Relaxed crystal structures

LaRh2Sb2 (P4/nmm), relaxed in r2SCAN:
{"group": "P4/nmm", "origin": 2, "cell": {"a": 4.568, "c": 10.447}, "sites": [["La", "2c", 0.25, 0.25, 0.2473], ["Rh", "2a", 0.75, 0.25, 0], ["Rh", "2c", 0.25, 0.25, 0.6207], ["Sb", "2b", 0.75, 0.25, 0.5], ["Sb", "2c", 0.25, 0.25, 0.8692]]}

La2Rh4SnSb3 (P4mm), relaxed in r2SCAN:
{"group": "P4mm", "cell": {"a": 4.6, "c": 10.343}, "sites": [["La", "1a", 0, 0, 0.2473], ["La", "1b", 0.5, 0.5, 0.7477], ["Rh", "2c", 0.5, 0, -0.0061], ["Rh", "1a", 0, 0, 0.6169], ["Rh", "1b", 0.5, 0.5, 0.3773], ["Sb", "2c", 0.5, 0, 0.4964], ["Sb", "1a", 0, 0, 0.8684], ["Sn", "1b", 0.5, 0.5, 0.124]]}

Pr4Rh7Sb6 (Im-3m), relaxed in r2SCAN:
{"group": "Im-3m", "cell": {"a": 8.929}, "sites": [["Pr", "8c", 0.25, 0.25, 0.25], ["Rh", "2a", 0, 0, 0], ["Rh", "12d", 0.25, 0, 0.5], ["Sb", "12e", 0.3232, 0, 0]]}
